Relaxed structures: F-43m InP(110) on P63/mmc YCuO2(11-22)

3 cells of InP(110) on 1 of YCuO2(11-22), with [001] along [1-100]; the film is strained by +3.5% and −4.9% in the plane and −0.3% along its normal. The learned potential PET-MAD placed the film on the substrate, for up to three pairs of terminations. DFT then relaxed up to 6 Å on each side of the interface, with the rest of the substrate held and the rest of the film rigid, and the same atoms of each slab alone.

The interface (22 Cu, 33 In, 44 O, 33 P and 22 Y atoms), relaxed in r2SCAN+rVV10:
154
Lattice="6.0948 0 0 0 11.8803 0 0 0 56" pbc="T T F"
O 0.979 6.693 7.352
Cu 1.133 8.359 7.934
O 1.173 10.129 8.325
Y 5.937 5.588 8.583
Y 3.039 11.124 8.664
O 3.962 6.238 8.937
O 4.909 0.304 8.966
Cu 3.879 7.962 9.376
Cu 4.952 2.003 9.513
O 5.035 3.776 9.868
O 4.029 9.686 9.894
Y 6.091 10.678 10.1
Y 3.103 4.872 10.33
O 1.004 5.669 10.49
O 2.049 11.663 10.514
Cu 1.038 7.432 10.999
Cu 2.096 1.5 11.064
O 2.066 3.236 11.554
O 1.016 9.149 11.577
Y 0.016 4.115 11.858
Y 3.045 10.121 11.912
O 4.107 5.165 12.224
O 5.08 11.089 12.189
Cu 5.071 0.938 12.717
Cu 4.087 6.889 12.756
O 5.079 2.67 13.26
O 4.063 8.61 13.26
Y 3.047 3.648 13.563
Y 0 9.588 13.563
O 1.016 4.626 13.867
O 2.032 10.566 13.867
Cu 2.032 0.417 14.403
Cu 1.016 6.357 14.403
O 2.032 2.148 14.94
O 1.016 8.089 14.94
Y 0 3.127 15.244
Y 3.047 9.067 15.244
O 4.063 4.105 15.547
O 5.079 10.045 15.547
Cu 4.063 5.836 16.084
Cu 5.079 11.776 16.084
O 5.079 1.627 16.621
O 4.063 7.568 16.621
Y 3.047 2.606 16.924
Y 0 8.546 16.924
O 1.016 3.584 17.227
O 2.032 9.524 17.227
Cu 1.016 5.315 17.764
Cu 2.032 11.255 17.764
O 2.032 1.106 18.301
O 1.016 7.046 18.301
Y 0 2.085 18.605
Y 3.047 8.025 18.605
O 4.063 3.063 18.908
O 5.079 9.003 18.908
Cu 4.063 4.794 19.445
Cu 5.079 10.734 19.445
O 5.079 0.585 19.982
O 4.063 6.525 19.982
Y 3.047 1.563 20.285
Y 0 7.503 20.285
O 1.021 2.541 20.593
O 2.043 8.45 20.604
Cu 1.002 4.266 21.146
Cu 2.045 10.18 21.093
O 2.028 0.038 21.606
O 0.977 5.994 21.662
Y 6.091 1.065 21.956
Y 3.037 6.905 21.978
O 4.061 2.005 22.267
O 5.057 7.924 22.289
Cu 4.048 3.722 22.825
Cu 5.021 9.647 22.827
O 5.087 11.409 23.332
O 4.058 5.426 23.421
Y 3.028 0.395 23.504
Y 6.087 6.395 23.732
O 1.044 1.375 23.944
O 2.067 7.298 23.985
Cu 1.104 3.139 24.256
Cu 2.244 9.017 24.441
O 1.191 4.86 24.63
O 2.113 10.767 24.664
Y 0.25 11.512 25.17
Y 2.976 5.858 25.334
O 5.066 6.62 25.863
Cu 4.873 8.462 25.985
O 5.149 10.215 26.35
P 1.921 8.201 27.446
P 1.8 0.309 27.581
P 1.822 4.346 27.599
In 0.202 6.341 27.706
In 0.338 10.097 28.059
In 0.518 2.332 28.197
In 3.216 0.289 29.723
In 3.129 8.182 29.675
P 4.696 2.351 29.804
In 3.134 4.371 29.772
P 4.781 6.273 29.754
P 4.724 10.158 29.891
P 1.722 0.331 31.828
P 1.722 8.237 31.835
In 0.128 2.299 31.882
P 1.69 4.291 31.873
In 0.125 6.281 31.859
In 0.156 10.219 31.91
In 3.17 0.326 33.938
P 4.739 2.307 33.938
In 3.17 4.286 33.938
P 4.739 6.267 33.938
In 3.17 8.246 33.938
P 4.739 10.227 33.938
P 1.691 0.327 36.013
In 0.122 2.306 36.013
P 1.691 4.287 36.013
In 0.122 6.266 36.013
P 1.691 8.247 36.013
In 0.122 10.226 36.013
In 3.17 0.326 38.087
P 4.739 2.307 38.087
In 3.17 4.286 38.087
P 4.739 6.267 38.087
In 3.17 8.246 38.087
P 4.739 10.227 38.087
P 1.691 0.327 40.162
In 0.122 2.306 40.162
P 1.691 4.287 40.162
In 0.122 6.266 40.162
P 1.691 8.247 40.162
In 0.122 10.226 40.162
In 3.17 0.326 42.237
P 4.739 2.307 42.237
In 3.17 4.286 42.237
P 4.739 6.267 42.237
In 3.17 8.246 42.237
P 4.739 10.227 42.237
P 1.722 0.329 44.336
In 0.144 2.31 44.271
P 1.722 4.289 44.336
In 0.144 6.27 44.271
P 1.722 8.249 44.336
In 0.144 10.23 44.271
P 4.744 2.309 46.356
P 4.744 6.269 46.356
P 4.744 10.229 46.356
In 3.178 0.328 46.472
In 3.178 4.288 46.472
In 3.178 8.249 46.472
In 0.545 2.31 47.983
In 0.545 6.271 47.983
In 0.545 10.231 47.983
P 1.856 0.33 48.679
P 1.856 4.29 48.679
P 1.856 8.25 48.679

The strained slab of F-43m InP(110) alone (33 In and 33 P atoms), relaxed in r2SCAN+rVV10:
66
Lattice="6.0948 0 0 0 11.8803 0 0 0 34.56" pbc="T T F"
P 1.87 0.341 6.675
P 1.87 4.301 6.675
P 1.869 8.261 6.675
In 0.551 2.321 7.377
In 0.551 6.281 7.376
In 0.551 10.241 7.377
In 3.17 0.339 8.881
In 3.17 4.299 8.882
In 3.17 8.259 8.881
P 4.741 2.319 9.008
P 4.741 6.279 9.007
P 4.741 10.239 9.008
P 1.726 0.337 11.027
P 1.726 4.297 11.027
P 1.726 8.257 11.027
In 0.146 2.317 11.087
In 0.145 6.277 11.087
In 0.145 10.237 11.087
In 3.172 0.333 13.129
P 4.741 2.314 13.128
In 3.172 4.293 13.129
P 4.741 6.274 13.128
In 3.172 8.253 13.129
P 4.741 10.234 13.128
P 1.693 0.334 15.203
In 0.124 2.313 15.203
P 1.693 4.294 15.203
In 0.124 6.273 15.203
P 1.693 8.254 15.203
In 0.124 10.233 15.203
In 3.172 0.333 17.278
P 4.741 2.314 17.278
In 3.172 4.293 17.278
P 4.741 6.274 17.278
In 3.172 8.253 17.278
P 4.741 10.234 17.278
P 1.693 0.334 19.353
In 0.124 2.313 19.353
P 1.693 4.294 19.353
In 0.124 6.273 19.353
P 1.693 8.254 19.353
In 0.124 10.233 19.353
In 3.172 0.333 21.428
P 4.741 2.314 21.428
In 3.172 4.293 21.428
P 4.741 6.274 21.428
In 3.172 8.253 21.428
P 4.741 10.234 21.428
P 1.724 0.336 23.526
In 0.146 2.317 23.462
P 1.724 4.296 23.526
In 0.146 6.277 23.462
P 1.724 8.256 23.526
In 0.146 10.237 23.462
P 4.746 2.316 25.546
P 4.746 6.276 25.546
P 4.746 10.236 25.546
In 3.18 0.336 25.663
In 3.18 4.296 25.663
In 3.18 8.256 25.663
In 0.547 2.318 27.174
In 0.547 6.278 27.174
In 0.547 10.238 27.174
P 1.858 0.337 27.87
P 1.858 4.297 27.87
P 1.858 8.257 27.87
